Relaxed structures: GaN/Al0.3125Ga0.6875N on ZnO(0001)

Each layer is strained to the substrate's lattice, and an alloy is one quasirandom cell.

A superlattice of the two layers (Al9Ga39N48), relaxed in r2SCAN:
96
Lattice="6.456 0 0 -3.228 5.5911 0 0 0 30.6317" pbc="T T T"
N 4.845 0.93 0.606
N 1.612 0.931 0.659
N 0 3.728 0.655
N 3.228 3.731 0.659
Ga -0.007 1.861 1.26
Ga 3.235 1.86 1.255
Ga -1.614 4.659 1.269
Ga 1.613 4.667 1.261
N -0.003 1.863 3.222
N 3.231 1.863 3.22
N -1.614 4.659 3.227
N 1.613 4.662 3.223
Ga 1.614 0.933 3.834
Ga 4.841 0.933 3.842
Ga 0 3.727 3.837
Ga 3.227 3.727 3.835
N 1.614 0.933 5.799
N 4.842 0.932 5.805
N 0 3.727 5.801
N 3.227 3.727 5.799
Ga 0 1.864 6.418
Ga 3.227 1.864 6.418
Ga -1.615 4.66 6.415
Ga 1.614 4.659 6.418
N 0 1.863 8.381
N 3.227 1.864 8.381
N -1.615 4.66 8.378
N 1.614 4.659 8.381
Ga 1.614 0.932 8.996
Ga 4.841 0.932 8.996
Ga -0.001 3.728 8.994
Ga 3.228 3.727 8.996
N 1.614 0.931 10.961
N 4.841 0.932 10.961
N -0.001 3.727 10.957
N 3.228 3.727 10.96
Ga 0 1.865 11.573
Ga 3.228 1.864 11.579
Ga -1.613 4.658 11.576
Ga 1.613 4.658 11.573
N 0 1.866 13.535
N 3.228 1.864 13.545
N -1.612 4.657 13.54
N 1.612 4.657 13.535
Ga 1.611 0.931 14.154
Ga 4.845 0.929 14.15
Ga 0.002 3.726 14.16
Ga 3.227 3.73 14.155
N 1.578 0.912 16.116
N 4.879 0.909 16.108
N 0.002 3.726 16.135
N 3.226 3.768 16.12
Al -0.003 1.862 16.68
Ga 3.231 1.86 16.687
Al -1.612 4.658 16.674
Al 1.612 4.662 16.685
N -0.038 1.842 18.576
N 3.263 1.84 18.641
N -1.612 4.66 18.565
N 1.611 4.702 18.585
Ga 1.604 0.93 19.2
Al 4.851 0.93 19.2
Ga 0 3.723 19.191
Ga 3.227 3.734 19.193
N 4.882 0.951 21.106
N 3.228 3.73 21.143
N 1.577 0.951 21.161
N 0.001 3.686 21.153
Al -0.005 1.862 21.734
Ga 3.235 1.859 21.735
Ga -1.61 4.659 21.746
Ga 1.611 4.666 21.736
N -0.003 1.865 23.635
N 3.23 1.862 23.697
N -1.611 4.658 23.7
N 1.611 4.661 23.691
Ga 1.605 0.936 24.294
Ga 4.851 0.934 24.296
Ga 0.002 3.719 24.303
Ga 3.226 3.729 24.301
N 1.574 0.916 26.257
N 4.882 0.912 26.254
N 0.002 3.723 26.276
N 3.225 3.768 26.262
Al -0.002 1.864 26.828
Ga 3.23 1.862 26.825
Al -1.614 4.659 26.81
Al 1.613 4.662 26.823
N -0.038 1.844 28.724
N -1.614 4.66 28.7
N 1.613 4.703 28.721
N 3.264 1.843 28.777
Ga 1.608 0.929 29.337
Al 4.848 0.929 29.334
Ga 0 3.729 29.329
Ga 3.227 3.735 29.335

A superlattice of the two layers (Al7Ga41N48), relaxed in r2SCAN:
96
Lattice="6.456 0 0 -3.228 5.5911 0 0 0 30.6317" pbc="T T T"
N -0.003 1.863 0.606
N 3.231 1.863 0.658
N -1.613 4.66 0.667
N 1.613 4.662 0.661
Ga 1.608 0.937 1.259
Ga 4.848 0.936 1.264
Ga 0.001 3.72 1.261
Ga 3.228 3.727 1.267
N 1.611 0.935 3.218
N 4.845 0.934 3.221
N 0.001 3.725 3.22
N 3.228 3.728 3.223
Ga 0 1.864 3.838
Ga 3.228 1.864 3.831
Ga -1.613 4.66 3.829
Ga 1.614 4.66 3.831
N 0 1.864 5.796
N 3.228 1.864 5.791
N -1.613 4.66 5.789
N 1.613 4.66 5.791
Ga 1.615 0.932 6.407
Ga 4.842 0.932 6.407
Ga 0 3.729 6.406
Ga 3.228 3.728 6.404
N 1.614 0.932 8.366
N 4.842 0.932 8.366
N 0 3.728 8.366
N 3.228 3.728 8.364
Ga 0 1.864 8.978
Ga 3.228 1.865 8.978
Ga -1.614 4.659 8.98
Ga 1.614 4.659 8.978
N 0 1.864 10.937
N 3.227 1.865 10.937
N -1.615 4.659 10.941
N 1.614 4.659 10.937
Ga 4.842 0.932 11.547
Ga 1.614 0.933 11.552
Ga 0.001 3.727 11.552
Ga 3.227 3.727 11.555
N 1.615 0.934 13.513
N 4.841 0.931 13.504
N 0.002 3.726 13.513
N 3.225 3.725 13.518
Ga -0.004 1.861 14.126
Ga 3.231 1.86 14.131
Ga -1.613 4.66 14.121
Ga 1.612 4.663 14.131
N -0.037 1.841 16.087
N 3.264 1.839 16.097
N -1.612 4.66 16.076
N 1.612 4.702 16.096
Ga 1.611 0.934 16.686
Al 4.845 0.933 16.686
Ga 0 3.722 16.684
Ga 3.227 3.725 16.676
N 1.579 0.952 18.645
N 4.879 0.953 18.589
N 0 3.685 18.641
N 3.229 3.726 18.626
Al -0.005 1.861 19.216
Ga 3.234 1.859 19.223
Ga -1.611 4.658 19.23
Ga 1.612 4.665 19.216
N -0.003 1.864 21.114
N 3.23 1.862 21.181
N -1.612 4.657 21.182
N 1.612 4.659 21.169
Ga 1.604 0.935 21.773
Ga 4.851 0.932 21.774
Ga 0.002 3.718 21.782
Ga 3.225 3.729 21.785
N 1.575 0.915 23.733
N 4.882 0.911 23.728
N 3.225 3.767 23.743
N 0.003 3.723 23.752
Al -0.003 1.862 24.3
Ga 3.231 1.859 24.3
Al -1.612 4.659 24.287
Al 1.612 4.663 24.3
N -0.038 1.843 26.189
N 3.263 1.84 26.249
N -1.611 4.661 26.175
N 1.61 4.704 26.195
Ga 1.604 0.931 26.807
Al 4.85 0.931 26.808
Ga 0 3.724 26.8
Ga 3.227 3.735 26.798
N 4.883 0.952 28.709
N 3.228 3.731 28.744
N 1.576 0.952 28.763
N 0.001 3.686 28.758
Al -0.005 1.861 29.338
Ga 3.235 1.86 29.333
Ga -1.612 4.66 29.347
Ga 1.613 4.667 29.339
